Relaxed structures: Pn-3m Cu2O(110) on P4mm BaTiO3(100)

2 cells of Cu2O(110) on 3 of BaTiO3(100), with [001] along [001]; the film is strained by −0.5% and −4.8% in the plane and +4.5% along its normal. The learned potential PET-MAD placed the film on the substrate, for up to three pairs of terminations. DFT then relaxed up to 6 Å on each side of the interface, with the rest of the substrate held and the rest of the film rigid, and the same atoms of each slab alone.

The interface (15 Ba, 64 Cu, 77 O and 15 Ti atoms), relaxed in r2SCAN+rVV10:
171
Lattice="0 4.0379 0 -11.9285 0 0 0 0 57.6" pbc="T T F"
Ba -11.919 0.02 7.34
Ba -7.943 0.02 7.34
Ba -3.966 0.02 7.34
O -9.947 1.968 7.295
O -5.971 1.968 7.295
O -1.995 1.968 7.295
O -7.961 1.98 9.206
O -3.985 1.98 9.206
O -0.009 1.98 9.206
Ti -9.925 2.074 9.188
Ti -5.949 2.074 9.188
Ti -1.972 2.074 9.188
O -9.943 3.969 9.198
O -5.966 3.969 9.198
O -1.99 3.969 9.198
Ba -11.925 0.014 11.245
Ba -7.949 0.014 11.245
Ba -3.973 0.014 11.245
O -9.943 1.972 11.235
O -5.966 1.972 11.235
O -1.99 1.972 11.235
O -7.952 1.974 13.206
O -3.976 1.974 13.206
O 0 1.974 13.206
Ti -9.94 2.087 13.206
Ti -5.964 2.087 13.206
Ti -1.988 2.087 13.206
O -9.94 3.953 13.206
O -5.964 3.953 13.206
O -1.988 3.953 13.206
Ba -7.952 0.013 15.194
Ba -3.976 0.013 15.194
Ba 0 0.013 15.194
O -9.94 1.974 15.194
O -5.964 1.974 15.194
O -1.988 1.974 15.194
O -7.952 1.974 17.182
O -3.976 1.974 17.182
O 0 1.974 17.182
Ti -9.94 2.087 17.182
Ti -5.964 2.087 17.182
Ti -1.988 2.087 17.182
O -9.94 3.953 17.182
O -5.964 3.953 17.182
O -1.988 3.953 17.182
Ba -7.952 0.013 19.17
Ba -3.976 0.013 19.17
Ba 0 0.013 19.17
O -9.94 1.974 19.17
O -5.964 1.974 19.17
O -1.988 1.974 19.17
Ti -9.964 2.104 21.122
Ti -2.061 2.1 21.125
O -9.914 3.945 21.145
O -1.992 3.945 21.143
O -11.889 1.977 21.152
O -7.921 1.96 21.167
O -3.951 1.961 21.163
Ti -6.013 2.088 21.209
O -5.953 3.933 21.185
Ba -0.006 0.032 23.09
O -9.891 1.972 23.124
O -2.019 1.971 23.121
Ba -7.919 0.001 23.226
Ba -4.025 0 23.226
O -5.959 1.952 23.202
O 0.001 1.977 24.94
Ti -10.056 2.137 24.991
Ti -1.875 2.138 24.991
O -9.973 3.925 25.071
O -1.955 3.924 25.068
O -3.935 1.88 25.247
O -5.965 3.856 25.188
O -7.989 1.879 25.251
Ti -5.967 2.095 25.308
Cu -8.535 0.827 26.694
Cu -3.395 0.83 26.694
O -5.965 1.848 27.33
O -0.004 1.533 27.657
Cu -10.492 2.596 27.908
Cu -1.444 2.597 27.909
Cu -7.436 2.782 28.006
Cu -4.496 2.784 28.005
O -9.034 3.713 28.054
O -2.9 3.716 28.055
Cu -5.968 0.877 28.974
Cu -0.006 0.744 29.282
Cu -8.984 0.847 29.46
Cu -2.96 0.85 29.462
O -5.975 0.195 30.724
Cu -7.403 3.086 30.82
Cu -4.546 3.088 30.82
O -8.861 1.978 30.9
O -3.088 1.98 30.902
O -0.01 3.953 30.921
Cu -10.409 2.954 30.957
Cu -1.539 2.955 30.959
Cu -8.957 0.963 32.415
Cu -5.975 0.961 32.416
Cu -2.993 0.963 32.415
Cu -0.011 0.961 32.416
O -8.959 0.006 33.981
O -2.995 0.006 33.981
O -5.976 1.919 33.982
O -0.012 1.919 33.982
Cu -10.451 2.983 33.982
Cu -7.469 2.98 33.98
Cu -4.487 2.983 33.982
Cu -1.505 2.98 33.98
Cu -8.957 0.961 35.549
Cu -5.975 0.963 35.548
Cu -2.993 0.961 35.549
Cu -0.011 0.963 35.548
O -5.977 0.006 37.115
O -0.013 0.006 37.115
O -8.958 1.919 37.115
O -2.994 1.919 37.115
Cu -10.451 2.98 37.114
Cu -7.469 2.983 37.115
Cu -4.487 2.98 37.114
Cu -1.505 2.983 37.115
Cu -8.957 0.963 38.681
Cu -5.975 0.961 38.682
Cu -2.993 0.963 38.681
Cu -0.011 0.961 38.682
O -8.959 0.006 40.248
O -2.995 0.006 40.248
O -5.976 1.919 40.248
O -0.012 1.919 40.248
Cu -10.451 2.983 40.248
Cu -7.469 2.98 40.247
Cu -4.487 2.983 40.248
Cu -1.505 2.98 40.247
Cu -8.957 0.961 41.815
Cu -5.975 0.963 41.814
Cu -2.993 0.961 41.815
Cu -0.011 0.963 41.814
O -5.977 0.006 43.381
O -0.013 0.006 43.381
O -8.958 1.919 43.381
O -2.994 1.919 43.381
Cu -10.451 2.98 43.38
Cu -7.469 2.983 43.381
Cu -4.487 2.98 43.38
Cu -1.505 2.983 43.381
Cu -8.957 0.963 44.948
Cu -5.975 0.961 44.949
Cu -2.993 0.963 44.948
Cu -0.011 0.961 44.949
O -8.962 0.002 46.496
O -2.998 0.002 46.496
O -5.98 1.891 46.518
O -0.016 1.891 46.518
Cu -10.464 2.979 46.52
Cu -7.459 2.983 46.516
Cu -4.5 2.979 46.52
Cu -1.494 2.983 46.516
Cu -5.981 0.798 48.012
Cu -0.016 0.798 48.012
Cu -8.961 1.054 48.019
Cu -2.997 1.054 48.019
Cu -10.317 3.255 49.4
Cu -7.614 3.251 49.398
Cu -4.353 3.255 49.4
Cu -1.65 3.251 49.398
O -8.967 2.067 49.524
O -3.003 2.067 49.524
O -5.984 0.049 49.772
O -0.02 0.049 49.772
Cu -5.986 1.848 50.316
Cu -0.022 1.848 50.316

The strained slab of Pn-3m Cu2O(110) alone (64 Cu and 32 O atoms), relaxed in r2SCAN+rVV10:
96
Lattice="0 4.0379 0 -11.9285 0 0 0 0 38.4" pbc="T T F"
Cu -8.969 1.85 7.59
Cu -3.004 1.85 7.59
O -8.967 0.034 8.059
O -3.003 0.034 8.059
O -5.985 2.08 8.37
O -0.021 2.08 8.37
Cu -10.599 3.271 8.479
Cu -7.335 3.27 8.478
Cu -4.634 3.271 8.479
Cu -1.371 3.27 8.478
Cu -8.965 0.787 9.84
Cu -3 0.787 9.84
Cu -5.983 1.078 9.883
Cu -0.019 1.078 9.883
O -8.963 1.877 11.348
O -2.999 1.877 11.348
Cu -10.441 2.975 11.366
Cu -7.486 2.975 11.366
Cu -4.477 2.975 11.366
Cu -1.521 2.975 11.366
O -5.981 4.037 11.388
O -0.017 4.037 11.388
Cu -8.96 0.965 12.934
Cu -5.978 0.964 12.935
Cu -2.996 0.965 12.934
Cu -0.014 0.964 12.935
O -8.963 0.008 14.501
O -2.998 0.008 14.501
O -5.979 1.922 14.501
O -0.015 1.922 14.501
Cu -10.454 2.986 14.501
Cu -7.472 2.983 14.5
Cu -4.49 2.986 14.501
Cu -1.508 2.983 14.5
Cu -8.96 0.964 16.069
Cu -5.978 0.965 16.067
Cu -2.996 0.964 16.069
Cu -0.014 0.965 16.067
O -5.98 0.008 17.634
O -0.016 0.008 17.634
O -8.962 1.922 17.635
O -2.997 1.922 17.635
Cu -10.454 2.983 17.633
Cu -7.472 2.986 17.634
Cu -4.49 2.983 17.633
Cu -1.508 2.986 17.634
Cu -8.96 0.965 19.201
Cu -5.978 0.964 19.202
Cu -2.996 0.965 19.201
Cu -0.014 0.964 19.202
O -8.963 0.008 20.767
O -2.998 0.008 20.767
O -5.979 1.922 20.768
O -0.015 1.922 20.768
Cu -10.454 2.986 20.768
Cu -7.472 2.983 20.767
Cu -4.49 2.986 20.768
Cu -1.508 2.983 20.767
Cu -8.96 0.964 22.335
Cu -5.978 0.965 22.334
Cu -2.996 0.964 22.335
Cu -0.014 0.965 22.334
O -5.98 0.008 23.901
O -0.016 0.008 23.901
O -8.962 1.922 23.901
O -2.997 1.922 23.901
Cu -10.454 2.983 23.9
Cu -7.472 2.986 23.901
Cu -4.49 2.983 23.9
Cu -1.508 2.986 23.901
Cu -8.96 0.965 25.467
Cu -5.978 0.964 25.468
Cu -2.996 0.965 25.467
Cu -0.014 0.964 25.468
O -8.966 0.005 27.016
O -3.001 0.005 27.016
O -5.983 1.894 27.037
O -0.019 1.894 27.037
Cu -10.467 2.982 27.04
Cu -7.462 2.986 27.036
Cu -4.503 2.982 27.04
Cu -1.498 2.986 27.036
Cu -5.984 0.801 28.532
Cu -0.019 0.801 28.532
Cu -8.964 1.056 28.539
Cu -3 1.056 28.539
Cu -10.32 3.258 29.919
Cu -7.617 3.253 29.917
Cu -4.356 3.258 29.919
Cu -1.653 3.253 29.917
O -8.97 2.07 30.043
O -3.006 2.07 30.043
O -5.987 0.051 30.292
O -0.023 0.051 30.292
Cu -5.989 1.851 30.835
Cu -0.025 1.851 30.835

The interface (15 Ba, 64 Cu, 77 O and 15 Ti atoms), relaxed in r2SCAN+rVV10:
171
Lattice="0 4.0379 0 -11.9285 0 0 0 0 57.6" pbc="T T F"
O -11.832 1.929 7.058
O -7.856 1.929 7.058
O -3.88 1.929 7.058
O -9.893 3.887 7.08
O -5.917 3.887 7.08
O -1.941 3.887 7.08
Ti -10.016 2.096 7.19
Ti -6.04 2.096 7.19
Ti -2.064 2.096 7.19
Ba -7.971 0.009 8.991
Ba -3.995 0.009 8.991
Ba -0.019 0.009 8.991
O -9.918 1.966 9.07
O -5.942 1.966 9.07
O -1.965 1.966 9.07
O -11.88 1.962 11.058
O -7.904 1.962 11.058
O -3.928 1.962 11.058
Ti -10.009 2.101 11.075
Ti -6.033 2.101 11.075
Ti -2.057 2.101 11.075
O -9.921 3.935 11.06
O -5.945 3.935 11.06
O -1.969 3.935 11.06
Ba -7.952 0.013 13.044
Ba -3.976 0.013 13.044
Ba 0 0.013 13.044
O -9.94 1.974 13.044
O -5.964 1.974 13.044
O -1.988 1.974 13.044
O -7.952 1.974 15.032
O -3.976 1.974 15.032
O 0 1.974 15.032
Ti -9.94 2.087 15.032
Ti -5.964 2.087 15.032
Ti -1.988 2.087 15.032
O -9.94 3.953 15.032
O -5.964 3.953 15.032
O -1.988 3.953 15.032
Ba -7.952 0.013 17.02
Ba -3.976 0.013 17.02
Ba 0 0.013 17.02
O -9.94 1.974 17.02
O -5.964 1.974 17.02
O -1.988 1.974 17.02
O -7.952 1.974 19.008
O -3.976 1.974 19.008
O 0 1.974 19.008
Ti -9.94 2.087 19.008
Ti -5.964 2.087 19.008
Ti -1.988 2.087 19.008
O -9.94 3.953 19.008
O -5.964 3.953 19.008
O -1.988 3.953 19.008
O -5.959 1.98 20.945
Ba -7.953 0.018 20.978
Ba -3.987 0.018 20.974
Ba -0.001 0.014 21.006
O -9.948 1.977 21.017
O -1.967 1.976 21.011
O -5.962 3.998 22.942
O -11.904 1.967 23.035
O -7.948 1.985 22.984
O -3.942 1.987 22.974
Ti -9.956 2.098 23.002
Ti -6 2.096 22.981
Ti -2.022 2.095 22.991
O -9.924 3.943 23.042
O -1.984 3.947 23.028
O -5.943 2.024 24.82
Ba -4.113 0.061 24.928
Ba -0.016 0.036 25.013
Ba -7.812 0.075 24.969
O -9.92 1.907 24.985
O -1.979 1.913 24.966
Cu -9.662 2.184 26.744
Cu -2.365 2.169 26.714
O -0.133 1.05 27.732
O -6.148 0.631 27.762
Cu -1.585 0.016 28.216
Cu -4.661 3.731 28.228
O -3.027 2.876 28.274
Cu -7.606 3.722 28.288
Cu -10.646 4.03 28.256
O -9.223 2.846 28.387
Cu -6.113 1.565 29.361
Cu -0.155 1.834 29.411
Cu -3.107 1.702 29.684
Cu -9.123 1.641 29.761
O -6.083 2.393 31.034
O -3.174 0.583 31.14
O -0.17 2.536 31.118
Cu -7.552 3.481 31.143
Cu -4.642 3.522 31.107
O -9.043 0.506 31.195
Cu -10.584 3.557 31.217
Cu -1.658 3.598 31.177
Cu -9.091 1.567 32.678
Cu -6.108 1.568 32.679
Cu -3.127 1.567 32.678
Cu -0.144 1.568 32.679
O -6.11 0.61 34.245
O -0.146 0.61 34.245
O -9.093 2.523 34.245
O -3.129 2.523 34.245
Cu -10.585 3.584 34.245
Cu -7.603 3.587 34.244
Cu -4.621 3.584 34.245
Cu -1.638 3.587 34.244
Cu -9.091 1.568 35.812
Cu -6.109 1.567 35.811
Cu -3.126 1.568 35.812
Cu -0.144 1.567 35.811
O -9.092 0.61 37.379
O -3.128 0.61 37.379
O -6.111 2.523 37.378
O -0.147 2.523 37.378
Cu -10.585 3.587 37.377
Cu -7.603 3.584 37.378
Cu -4.621 3.587 37.377
Cu -1.639 3.584 37.378
Cu -9.091 1.567 38.945
Cu -6.108 1.568 38.946
Cu -3.127 1.567 38.945
Cu -0.144 1.568 38.946
O -6.11 0.61 40.512
O -0.146 0.61 40.512
O -9.093 2.523 40.511
O -3.129 2.523 40.511
Cu -10.585 3.584 40.511
Cu -7.603 3.587 40.51
Cu -4.621 3.584 40.511
Cu -1.638 3.587 40.51
Cu -9.091 1.568 42.079
Cu -6.109 1.567 42.078
Cu -3.126 1.568 42.079
Cu -0.144 1.567 42.078
O -9.092 0.61 43.645
O -3.128 0.61 43.645
O -6.111 2.523 43.645
O -0.147 2.523 43.645
Cu -10.585 3.587 43.644
Cu -7.603 3.584 43.645
Cu -4.621 3.587 43.644
Cu -1.639 3.584 43.645
Cu -9.091 1.567 45.211
Cu -6.108 1.568 45.212
Cu -3.127 1.567 45.211
Cu -0.144 1.568 45.212
O -6.114 0.638 46.781
O -0.15 0.638 46.781
O -9.096 2.527 46.76
O -3.132 2.527 46.76
Cu -10.598 3.588 46.784
Cu -7.592 3.584 46.779
Cu -4.633 3.588 46.784
Cu -1.628 3.584 46.779
Cu -9.095 1.476 48.283
Cu -3.13 1.476 48.283
Cu -6.114 1.731 48.276
Cu -0.15 1.731 48.276
Cu -10.451 3.312 49.663
Cu -7.748 3.316 49.661
Cu -4.487 3.312 49.663
Cu -1.783 3.316 49.661
O -9.101 0.462 49.787
O -3.136 0.462 49.787
O -6.118 2.481 50.036
O -0.154 2.481 50.036
Cu -6.12 0.681 50.58
Cu -0.155 0.681 50.58
